Relaxed structures from a DFT study of the bcc Mo(110) / 12.5 Cl atoms per nm² / bcc Mo(110) junction

They can include metastable forms and reference structures, such as a clean host or a free molecule. Learned potentials proposed many of the starting structures, and made any amorphous part.

The stack (Cl7Mo79), relaxed in r2SCAN under constraints:
86
Lattice="7.7178 0 0 2.5726 7.2764 0 0 0 38" pbc="T T F"
Mo 3.859 0 6.5
Mo 1.286 0.91 6.5
Mo 6.431 1.819 6.5
Mo 3.859 2.729 6.5
Mo 1.286 3.638 6.5
Mo 6.431 4.548 6.5
Mo 3.859 5.457 6.5
Mo 9.004 6.367 6.5
Mo 0 0 8.728
Mo 5.145 0.91 8.728
Mo 2.573 1.819 8.728
Mo 7.718 2.729 8.728
Mo 5.145 3.638 8.728
Mo 2.573 4.548 8.728
Mo 7.718 5.457 8.728
Mo 5.145 6.367 8.728
Mo 3.855 0 10.95
Mo 6.438 1.822 10.945
Mo 1.281 0.903 10.964
Mo 3.867 2.724 10.963
Mo 1.291 3.635 10.953
Mo 6.437 4.556 10.956
Mo 3.854 5.462 10.956
Mo 9.005 6.373 10.961
Mo 5.124 3.605 13.139
Mo 0.015 0.041 13.218
Mo 5.163 0.877 13.218
Mo 2.59 1.831 13.175
Mo 7.739 2.744 13.183
Mo 2.553 4.583 13.204
Mo 7.684 5.451 13.169
Mo 5.135 6.359 13.211
Mo 3.956 0.021 15.318
Mo 1.284 0.995 15.326
Mo 6.397 1.884 15.347
Mo 3.806 2.79 15.312
Mo 1.322 3.597 15.319
Mo 6.374 4.512 15.303
Mo 3.954 5.408 15.329
Cl 7.936 5.369 16.928
Cl 3.249 6.834 17.21
Cl 4.762 1.529 17.257
Cl 6.495 0.104 20.141
Cl 8.069 3.338 20.116
Cl 3.929 3.755 20.124
Cl 5.509 6.986 20.122
Mo 7.295 1.725 21.984
Mo 2.141 3.537 21.983
Mo 4.724 5.364 21.982
Mo 7.286 7.176 21.985
Mo 2.121 0.851 22.172
Mo 4.74 2.6 22.174
Mo 7.266 4.488 22.171
Mo 9.889 6.234 22.178
Mo 3.433 1.723 24.23
Mo 6.005 3.542 24.229
Mo 8.578 5.361 24.23
Mo 3.433 7.18 24.23
Mo 6.018 0.796 24.269
Mo 8.565 2.65 24.271
Mo 3.446 4.433 24.269
Mo 5.992 6.288 24.272
Mo 2.147 0.814 26.503
Mo 7.292 1.723 26.472
Mo 4.719 2.632 26.502
Mo 2.146 3.542 26.473
Mo 7.292 4.452 26.503
Mo 4.719 5.361 26.472
Mo 9.865 6.27 26.502
Mo 7.292 7.18 26.473
Mo 6.006 0.813 28.714
Mo 3.433 1.723 28.714
Mo 8.578 2.633 28.714
Mo 6.006 3.542 28.714
Mo 3.433 4.452 28.714
Mo 8.578 5.361 28.714
Mo 6.006 6.271 28.714
Mo 3.433 7.18 28.714
Mo 2.147 0.813 30.942
Mo 7.292 1.723 30.942
Mo 4.719 2.633 30.942
Mo 2.147 3.542 30.942
Mo 7.292 4.452 30.942
Mo 4.719 5.361 30.942
Mo 9.865 6.271 30.942
Mo 7.292 7.18 30.942

The stack (Cl7Mo79), relaxed in r2SCAN under constraints:
86
Lattice="7.7178 0 0 2.5726 7.2764 0 0 0 38" pbc="T T F"
Mo 3.859 0 6.5
Mo 1.286 0.91 6.5
Mo 6.431 1.819 6.5
Mo 3.859 2.729 6.5
Mo 1.286 3.638 6.5
Mo 6.431 4.548 6.5
Mo 3.859 5.457 6.5
Mo 9.004 6.367 6.5
Mo 0 0 8.728
Mo 5.145 0.91 8.728
Mo 2.573 1.819 8.728
Mo 7.718 2.729 8.728
Mo 5.145 3.638 8.728
Mo 2.573 4.548 8.728
Mo 7.718 5.457 8.728
Mo 5.145 6.367 8.728
Mo 1.285 0.91 10.948
Mo 3.86 2.732 10.95
Mo 3.854 0.003 10.97
Mo 6.431 1.814 10.951
Mo 1.286 3.638 10.962
Mo 6.437 4.544 10.958
Mo 3.861 5.455 10.951
Mo 9.006 6.362 10.958
Mo 5.133 0.895 13.177
Mo 2.568 1.828 13.211
Mo 7.71 2.711 13.197
Mo 5.161 3.644 13.184
Mo 2.589 4.549 13.198
Mo 7.734 5.433 13.233
Mo 5.161 6.372 13.178
Mo 10.28 7.264 13.184
Mo 1.327 0.92 15.296
Mo 6.512 1.786 15.341
Mo 3.837 2.692 15.298
Mo 3.865 5.369 15.336
Mo 6.341 4.607 15.354
Mo 8.977 6.477 15.35
Mo 6.473 7.214 15.374
Mo 1.289 3.637 15.46
Cl 2.982 1.218 17.294
Cl 7.165 3.269 17.29
Cl 2.246 5.265 17.279
Cl 2.007 3.231 20.079
Cl 0.438 0.238 20.153
Cl 5.094 4.854 20.151
Cl 5.208 1.563 20.361
Mo 3.886 3.355 21.909
Mo 1.53 1.636 21.982
Mo 3.96 6.157 22.049
Mo 9.074 7.06 21.979
Mo 9.021 4.49 22.08
Mo 6.553 5.245 22.076
Mo 3.908 0.619 22.155
Mo 2.652 5.234 24.14
Mo 7.762 0.699 24.157
Mo 5.194 1.578 24.189
Mo 2.649 2.512 24.203
Mo 7.8 3.4 24.155
Mo 5.255 4.286 24.167
Mo 5.167 7.014 24.227
Mo 7.79 6.147 24.269
Mo 3.935 0.695 26.436
Mo 1.356 1.59 26.425
Mo 6.511 2.501 26.422
Mo 3.919 3.416 26.413
Mo 9.07 4.308 26.424
Mo 6.499 5.226 26.426
Mo 3.937 6.143 26.418
Mo 9.075 7.037 26.414
Mo 7.786 0.682 28.649
Mo 5.213 1.592 28.649
Mo 2.641 2.501 28.649
Mo 7.786 3.411 28.649
Mo 5.213 4.32 28.649
Mo 2.641 5.23 28.649
Mo 7.786 6.139 28.649
Mo 5.213 7.049 28.649
Mo 3.927 0.682 30.877
Mo 1.354 1.592 30.877
Mo 6.5 2.501 30.877
Mo 3.927 3.411 30.877
Mo 9.072 4.32 30.877
Mo 6.5 5.23 30.877
Mo 3.927 6.139 30.877
Mo 9.072 7.049 30.877

The stack (Cl7Mo78), relaxed in r2SCAN under constraints:
85
Lattice="7.7178 0 0 2.5726 7.2764 0 0 0 38" pbc="T T F"
Mo 3.859 0 6.5
Mo 1.286 0.91 6.5
Mo 6.431 1.819 6.5
Mo 3.859 2.729 6.5
Mo 1.286 3.638 6.5
Mo 6.431 4.548 6.5
Mo 3.859 5.457 6.5
Mo 9.004 6.367 6.5
Mo 0 0 8.728
Mo 5.145 0.91 8.728
Mo 2.573 1.819 8.728
Mo 7.718 2.729 8.728
Mo 5.145 3.638 8.728
Mo 2.573 4.548 8.728
Mo 7.718 5.457 8.728
Mo 5.145 6.367 8.728
Mo 1.28 0.906 10.949
Mo 1.294 3.64 10.948
Mo 3.864 0.002 10.953
Mo 6.447 1.815 10.955
Mo 3.844 2.731 10.956
Mo 6.426 4.545 10.953
Mo 3.852 5.46 10.964
Mo 9.012 6.362 10.964
Mo 5.099 0.892 13.14
Mo 5.191 3.652 13.142
Mo 7.71 0.007 13.236
Mo 2.586 1.859 13.176
Mo 7.706 2.685 13.172
Mo 2.582 4.536 13.237
Mo 7.74 5.436 13.172
Mo 5.123 6.385 13.174
Mo 6.371 1.823 15.298
Mo 3.927 2.72 15.303
Mo 6.382 4.644 15.303
Mo 3.945 5.282 15.338
Mo 8.919 6.537 15.336
Mo 6.487 7.176 15.306
Cl 3.023 1.362 17.111
Cl 7.33 3.173 17.076
Cl 2.567 5.903 17.258
Cl 4.999 0.1 20.201
Cl 0.854 0.511 20.218
Cl 2.417 3.731 20.21
Cl 5.982 4.15 20.221
Mo 6.78 0.294 22.066
Mo 1.642 2.119 22.067
Mo 4.205 3.931 22.069
Mo 6.789 5.758 22.067
Mo 4.188 1.243 22.256
Mo 6.807 2.991 22.259
Mo 9.331 4.883 22.257
Mo 4.235 6.63 22.26
Mo 2.925 0.297 24.313
Mo 5.498 2.116 24.313
Mo 8.07 3.935 24.312
Mo 2.925 5.754 24.314
Mo 8.083 1.188 24.354
Mo 2.912 3.042 24.356
Mo 5.511 4.827 24.353
Mo 8.057 6.681 24.356
Mo 6.784 0.295 26.555
Mo 4.212 1.205 26.586
Mo 1.639 2.115 26.555
Mo 6.784 3.024 26.585
Mo 4.211 3.933 26.555
Mo 9.357 4.844 26.586
Mo 6.784 5.753 26.555
Mo 4.212 6.662 26.585
Mo 2.925 0.294 28.796
Mo 8.07 1.204 28.796
Mo 5.497 2.113 28.796
Mo 2.925 3.023 28.796
Mo 8.07 3.933 28.796
Mo 5.497 4.842 28.796
Mo 2.925 5.752 28.796
Mo 8.07 6.661 28.796
Mo 6.784 0.294 31.024
Mo 4.211 1.204 31.024
Mo 1.639 2.113 31.024
Mo 6.784 3.023 31.024
Mo 4.211 3.933 31.024
Mo 9.356 4.842 31.024
Mo 6.784 5.752 31.024
Mo 4.211 6.661 31.024

The stack (Cl7Mo81), relaxed in r2SCAN under constraints:
88
Lattice="7.7178 0 0 2.5726 7.2764 0 0 0 38" pbc="T T F"
Mo 3.859 0 6.5
Mo 1.286 0.91 6.5
Mo 6.431 1.819 6.5
Mo 3.859 2.729 6.5
Mo 1.286 3.638 6.5
Mo 6.431 4.548 6.5
Mo 3.859 5.457 6.5
Mo 9.004 6.367 6.5
Mo 0 0 8.728
Mo 5.145 0.91 8.728
Mo 2.573 1.819 8.728
Mo 7.718 2.729 8.728
Mo 5.145 3.638 8.728
Mo 2.573 4.548 8.728
Mo 7.718 5.457 8.728
Mo 5.145 6.367 8.728
Mo 1.288 0.91 10.934
Mo 3.861 2.722 10.937
Mo 6.426 4.548 10.937
Mo 6.432 1.813 10.971
Mo 8.995 3.641 10.964
Mo 3.858 5.469 10.964
Mo 9.003 6.367 10.957
Mo 6.431 7.274 10.974
Mo 7.694 2.72 13.137
Mo 5.144 0.904 13.209
Mo 2.563 1.815 13.203
Mo 5.16 3.653 13.182
Mo 2.599 4.508 13.156
Mo 7.717 5.475 13.22
Mo 5.138 6.386 13.154
Mo 2.574 7.275 13.235
Mo 1.321 0.937 15.319
Mo 6.373 4.568 15.269
Mo 6.457 1.788 15.435
Mo 3.834 2.833 15.426
Mo 8.914 3.571 15.372
Mo 9.092 6.248 15.354
Mo 6.439 7.256 15.437
Mo 3.896 5.467 15.453
Cl 5.628 0.247 17.244
Cl 7.216 3.424 17.282
Mo 2.655 3.984 17.272
Cl 4.733 7.009 17.308
Cl 2.08 2.513 19.38
Cl 2.729 5.765 19.507
Cl 5.393 2.434 19.757
Cl 6.95 5.627 19.761
Mo 3.563 2.176 21.524
Mo 8.774 5.867 21.536
Mo 6.173 4.024 21.598
Mo 1.014 0.369 21.724
Mo 6.232 1.24 21.743
Mo 8.777 3.098 21.71
Mo 3.61 4.94 21.737
Mo 6.133 6.825 21.746
Mo 4.893 0.384 23.801
Mo 7.443 2.215 23.827
Mo 4.886 3.098 23.822
Mo 2.318 4.02 23.798
Mo 7.471 4.94 23.82
Mo 4.917 5.829 23.833
Mo 2.295 1.306 23.85
Mo 10.059 6.742 23.853
Mo 1.034 0.383 26.057
Mo 6.181 1.297 26.071
Mo 3.608 2.205 26.053
Mo 8.752 3.115 26.075
Mo 6.179 4.021 26.06
Mo 3.609 4.929 26.074
Mo 8.751 5.837 26.055
Mo 6.181 6.749 26.07
Mo 4.893 0.384 28.29
Mo 2.32 1.294 28.29
Mo 7.465 2.203 28.29
Mo 4.893 3.113 28.29
Mo 2.32 4.023 28.29
Mo 7.465 4.932 28.29
Mo 4.893 5.842 28.29
Mo 10.038 6.751 28.29
Mo 1.034 0.384 30.518
Mo 6.179 1.294 30.518
Mo 3.606 2.203 30.518
Mo 8.752 3.113 30.518
Mo 6.179 4.023 30.518
Mo 3.606 4.932 30.518
Mo 8.752 5.842 30.518
Mo 6.179 6.751 30.518

One of the parted halves (Cl3Mo40), relaxed in r2SCAN with the first 16 atoms held:
43
Lattice="7.7178 0 0 2.5726 7.2764 0 0 0 38" pbc="T T F"
Mo 3.859 0 6.5
Mo 1.286 0.91 6.5
Mo 6.431 1.819 6.5
Mo 3.859 2.729 6.5
Mo 1.286 3.638 6.5
Mo 6.431 4.548 6.5
Mo 3.859 5.457 6.5
Mo 9.004 6.367 6.5
Mo 0 0 8.728
Mo 5.145 0.91 8.728
Mo 2.573 1.819 8.728
Mo 7.718 2.729 8.728
Mo 5.145 3.638 8.728
Mo 2.573 4.548 8.728
Mo 7.718 5.457 8.728
Mo 5.145 6.367 8.728
Mo 9.002 3.635 10.949
Mo 3.86 5.457 10.948
Mo 3.857 0.005 10.958
Mo 1.284 0.912 10.951
Mo 6.425 1.822 10.958
Mo 3.86 2.729 10.962
Mo 6.432 4.553 10.951
Mo 9.009 6.364 10.97
Mo 5.128 0.932 13.233
Mo 2.557 1.817 13.198
Mo 7.701 2.721 13.182
Mo 5.153 3.656 13.196
Mo 2.577 4.538 13.209
Mo 7.73 5.472 13.178
Mo 5.155 6.379 13.184
Mo 10.275 7.271 13.178
Mo 1.282 0.999 15.336
Mo 1.309 3.673 15.295
Mo 6.35 4.581 15.338
Mo 3.818 5.447 15.294
Mo 6.523 1.758 15.351
Mo 8.963 6.426 15.375
Mo 6.458 7.168 15.352
Mo 3.857 2.73 15.46
Cl 2.897 1.114 17.286
Cl 5.703 3.096 17.286
Cl 2.16 5.13 17.296

One of the parted halves (Cl4Mo40), relaxed in r2SCAN with the first 16 atoms held:
44
Lattice="7.7178 0 0 2.5726 7.2764 0 0 0 38" pbc="T T F"
Mo 7.278 0.652 28.861
Mo 4.705 1.562 28.861
Mo 2.133 2.471 28.861
Mo 7.278 3.381 28.861
Mo 4.705 4.29 28.861
Mo 2.133 5.2 28.861
Mo 7.278 6.109 28.861
Mo 4.705 7.019 28.861
Mo 3.419 0.652 31.089
Mo 0.847 1.562 31.089
Mo 5.992 2.471 31.089
Mo 3.419 3.381 31.089
Mo 8.564 4.29 31.089
Mo 5.992 5.2 31.089
Mo 3.419 6.109 31.089
Mo 8.564 7.019 31.089
Cl 1.632 0.447 20.277
Cl 5.212 0.84 20.265
Cl 6.777 4.087 20.277
Cl 2.642 4.478 20.265
Mo 3.424 0.657 22.131
Mo 5.984 2.466 22.131
Mo 8.57 4.296 22.131
Mo 3.411 6.105 22.13
Mo 0.823 1.595 22.326
Mo 3.444 3.341 22.322
Mo 5.968 5.234 22.326
Mo 8.59 6.979 22.322
Mo 7.278 0.652 24.378
Mo 4.718 1.544 24.42
Mo 2.132 2.47 24.378
Mo 7.265 3.398 24.415
Mo 4.705 4.29 24.377
Mo 2.145 5.182 24.42
Mo 7.277 6.109 24.378
Mo 4.692 7.036 24.415
Mo 3.419 0.652 26.62
Mo 0.846 1.562 26.65
Mo 5.991 2.471 26.619
Mo 8.564 4.291 26.62
Mo 5.991 5.2 26.649
Mo 3.419 6.109 26.62
Mo 3.419 3.38 26.651
Mo 8.564 7.019 26.651

One of the parted halves (Cl4Mo40), relaxed in r2SCAN with the first 16 atoms held:
44
Lattice="7.7178 0 0 2.5726 7.2764 0 0 0 38" pbc="T T F"
Mo 3.859 0 6.5
Mo 1.286 0.91 6.5
Mo 6.431 1.819 6.5
Mo 3.859 2.729 6.5
Mo 1.286 3.638 6.5
Mo 6.431 4.548 6.5
Mo 3.859 5.457 6.5
Mo 9.004 6.367 6.5
Mo 0 0 8.728
Mo 5.145 0.91 8.728
Mo 2.573 1.819 8.728
Mo 7.718 2.729 8.728
Mo 5.145 3.638 8.728
Mo 2.573 4.548 8.728
Mo 7.718 5.457 8.728
Mo 5.145 6.367 8.728
Mo 1.287 0.91 10.939
Mo 3.859 2.728 10.939
Mo 6.431 4.548 10.939
Mo 9.004 6.366 10.939
Mo 3.859 0 10.969
Mo 6.431 1.819 10.969
Mo 1.286 3.638 10.969
Mo 3.859 5.457 10.97
Mo 0 0 13.211
Mo 5.158 0.892 13.172
Mo 2.573 1.819 13.211
Mo 7.705 2.745 13.171
Mo 5.145 3.638 13.212
Mo 2.586 4.53 13.173
Mo 7.717 5.457 13.211
Mo 5.133 6.384 13.17
Mo 1.262 0.946 15.266
Mo 3.883 2.693 15.264
Mo 6.406 4.585 15.267
Mo 9.027 6.331 15.263
Mo 6.433 1.821 15.458
Mo 9.002 3.635 15.457
Mo 3.865 5.46 15.459
Mo 6.429 7.273 15.459
Cl 5.646 0.198 17.316
Cl 7.213 3.443 17.32
Cl 3.076 3.841 17.316
Cl 4.639 7.083 17.322

One of the parted halves (Cl3Mo40), relaxed in r2SCAN with the first 16 atoms held:
43
Lattice="7.7178 0 0 2.5726 7.2764 0 0 0 38" pbc="T T F"
Mo 7.278 0.652 28.861
Mo 4.705 1.562 28.861
Mo 2.133 2.471 28.861
Mo 7.278 3.381 28.861
Mo 4.705 4.29 28.861
Mo 2.133 5.2 28.861
Mo 7.278 6.109 28.861
Mo 4.705 7.019 28.861
Mo 3.419 0.652 31.089
Mo 0.847 1.562 31.089
Mo 5.992 2.471 31.089
Mo 3.419 3.381 31.089
Mo 8.564 4.29 31.089
Mo 5.992 5.2 31.089
Mo 3.419 6.109 31.089
Mo 8.564 7.019 31.089
Cl 7.601 2.676 20.303
Cl 2.689 4.659 20.304
Cl 6.866 6.693 20.294
Mo 8.563 4.292 22.131
Mo 3.379 0.712 22.215
Mo 0.872 1.454 22.237
Mo 3.51 3.32 22.238
Mo 5.987 2.56 22.254
Mo 6.014 5.236 22.294
Mo 3.338 6.144 22.252
Mo 8.524 7.009 22.295
Mo 7.289 0.665 24.406
Mo 4.69 1.556 24.411
Mo 2.116 2.494 24.356
Mo 7.262 3.379 24.392
Mo 4.689 4.283 24.407
Mo 2.141 5.218 24.394
Mo 7.283 6.1 24.38
Mo 4.718 7.034 24.411
Mo 3.424 0.65 26.619
Mo 0.845 1.567 26.632
Mo 5.99 2.473 26.639
Mo 3.413 3.384 26.632
Mo 8.565 4.291 26.627
Mo 5.99 5.197 26.64
Mo 3.42 6.115 26.638
Mo 8.566 7.019 26.641

One of the parted halves (Cl3Mo40), relaxed in r2SCAN with the first 16 atoms held:
43
Lattice="7.7178 0 0 2.5726 7.2764 0 0 0 38" pbc="T T F"
Mo 3.859 0 6.5
Mo 1.286 0.91 6.5
Mo 6.431 1.819 6.5
Mo 3.859 2.729 6.5
Mo 1.286 3.638 6.5
Mo 6.431 4.548 6.5
Mo 3.859 5.457 6.5
Mo 9.004 6.367 6.5
Mo 0 0 8.728
Mo 5.145 0.91 8.728
Mo 2.573 1.819 8.728
Mo 7.718 2.729 8.728
Mo 5.145 3.638 8.728
Mo 2.573 4.548 8.728
Mo 7.718 5.457 8.728
Mo 5.145 6.367 8.728
Mo 1.289 0.91 10.948
Mo 9.003 6.365 10.949
Mo 3.859 0.005 10.951
Mo 6.435 1.816 10.97
Mo 3.858 2.735 10.957
Mo 9.001 3.64 10.95
Mo 6.427 4.552 10.958
Mo 3.859 5.457 10.962
Mo 5.157 0.924 13.178
Mo 2.584 1.833 13.182
Mo 7.701 2.723 13.178
Mo 5.129 3.662 13.233
Mo 2.556 4.546 13.197
Mo 7.703 5.451 13.183
Mo 5.152 6.384 13.196
Mo 2.578 7.268 13.208
Mo 3.776 0.037 15.336
Mo 1.245 0.901 15.293
Mo 9 3.727 15.336
Mo 9.027 6.402 15.295
Mo 6.391 1.878 15.375
Mo 3.886 2.622 15.352
Mo 6.523 4.487 15.352
Mo 3.857 5.46 15.459
Cl 7.31 0.586 17.295
Cl 2.895 3.841 17.288
Cl 5.704 5.828 17.285

One of the parted halves (Cl4Mo40), relaxed in r2SCAN with the first 16 atoms held:
44
Lattice="7.7178 0 0 2.5726 7.2764 0 0 0 38" pbc="T T F"
Mo 7.278 0.652 28.861
Mo 4.705 1.562 28.861
Mo 2.133 2.471 28.861
Mo 7.278 3.381 28.861
Mo 4.705 4.29 28.861
Mo 2.133 5.2 28.861
Mo 7.278 6.109 28.861
Mo 4.705 7.019 28.861
Mo 3.419 0.652 31.089
Mo 0.847 1.562 31.089
Mo 5.992 2.471 31.089
Mo 3.419 3.381 31.089
Mo 8.564 4.29 31.089
Mo 5.992 5.2 31.089
Mo 3.419 6.109 31.089
Mo 8.564 7.019 31.089
Cl 1.633 0.447 20.277
Cl 5.214 0.838 20.264
Cl 6.778 4.087 20.277
Cl 2.643 4.477 20.264
Mo 3.425 0.658 22.131
Mo 5.983 2.465 22.13
Mo 8.571 4.297 22.131
Mo 3.41 6.104 22.13
Mo 0.823 1.595 22.326
Mo 3.445 3.34 22.321
Mo 5.969 5.233 22.327
Mo 8.591 6.979 22.321
Mo 7.279 0.652 24.377
Mo 4.718 1.544 24.421
Mo 2.133 2.47 24.378
Mo 7.265 3.398 24.414
Mo 4.706 4.29 24.377
Mo 2.145 5.182 24.421
Mo 7.278 6.109 24.379
Mo 4.692 7.036 24.415
Mo 3.419 0.652 26.62
Mo 0.846 1.562 26.649
Mo 5.991 2.471 26.619
Mo 8.565 4.291 26.62
Mo 5.991 5.201 26.649
Mo 3.419 6.109 26.62
Mo 3.419 3.381 26.651
Mo 8.564 7.019 26.651

One of the parted halves (Cl4Mo40), relaxed in r2SCAN with the first 16 atoms held:
44
Lattice="7.7178 0 0 2.5726 7.2764 0 0 0 38" pbc="T T F"
Mo 3.859 0 6.5
Mo 1.286 0.91 6.5
Mo 6.431 1.819 6.5
Mo 3.859 2.729 6.5
Mo 1.286 3.638 6.5
Mo 6.431 4.548 6.5
Mo 3.859 5.457 6.5
Mo 9.004 6.367 6.5
Mo 0 0 8.728
Mo 5.145 0.91 8.728
Mo 2.573 1.819 8.728
Mo 7.718 2.729 8.728
Mo 5.145 3.638 8.728
Mo 2.573 4.548 8.728
Mo 7.718 5.457 8.728
Mo 5.145 6.367 8.728
Mo 3.859 -0.001 10.94
Mo 6.432 1.819 10.938
Mo 1.287 3.638 10.94
Mo 3.859 5.458 10.938
Mo 1.286 0.909 10.969
Mo 3.859 2.729 10.97
Mo 6.431 4.547 10.969
Mo 9.004 6.367 10.97
Mo 7.705 0.017 13.17
Mo 5.144 0.91 13.212
Mo 2.585 1.801 13.174
Mo 7.717 2.729 13.211
Mo 5.132 3.655 13.169
Mo 2.572 4.548 13.212
Mo 7.73 5.44 13.174
Mo 5.144 6.367 13.211
Mo 6.405 1.857 15.267
Mo 1.309 3.603 15.264
Mo 3.832 5.495 15.267
Mo 6.454 7.241 15.264
Mo 1.282 0.907 15.458
Mo 3.863 2.732 15.459
Mo 6.427 4.544 15.459
Mo 9.008 6.371 15.459
Cl 7.209 0.718 17.323
Cl 3.073 1.11 17.315
Cl 4.637 4.357 17.323
Cl 8.218 4.749 17.314

One of the parted halves (Cl3Mo40), relaxed in r2SCAN with the first 16 atoms held:
43
Lattice="7.7178 0 0 2.5726 7.2764 0 0 0 38" pbc="T T F"
Mo 7.278 0.652 28.861
Mo 4.705 1.562 28.861
Mo 2.133 2.471 28.861
Mo 7.278 3.381 28.861
Mo 4.705 4.29 28.861
Mo 2.133 5.2 28.861
Mo 7.278 6.109 28.861
Mo 4.705 7.019 28.861
Mo 3.419 0.652 31.089
Mo 0.847 1.562 31.089
Mo 5.992 2.471 31.089
Mo 3.419 3.381 31.089
Mo 8.564 4.29 31.089
Mo 5.992 5.2 31.089
Mo 3.419 6.109 31.089
Mo 8.564 7.019 31.089
Cl 2.689 1.929 20.304
Cl 6.867 3.963 20.295
Cl 10.174 7.222 20.302
Mo 0.845 1.562 22.129
Mo 3.511 0.591 22.239
Mo 5.951 5.258 22.215
Mo 3.446 6.002 22.236
Mo 6.015 2.506 22.295
Mo 3.337 3.415 22.252
Mo 8.525 4.281 22.295
Mo 8.56 7.107 22.253
Mo 7.262 0.65 24.392
Mo 4.69 1.554 24.407
Mo 2.14 2.489 24.393
Mo 7.283 3.371 24.38
Mo 4.717 4.305 24.411
Mo 2.144 5.212 24.406
Mo 7.262 6.103 24.412
Mo 4.689 7.042 24.356
Mo 3.414 0.655 26.632
Mo 0.847 1.561 26.627
Mo 5.991 2.468 26.64
Mo 3.42 3.386 26.638
Mo 8.567 4.29 26.641
Mo 5.996 5.197 26.619
Mo 3.418 6.115 26.632
Mo 8.562 7.021 26.639
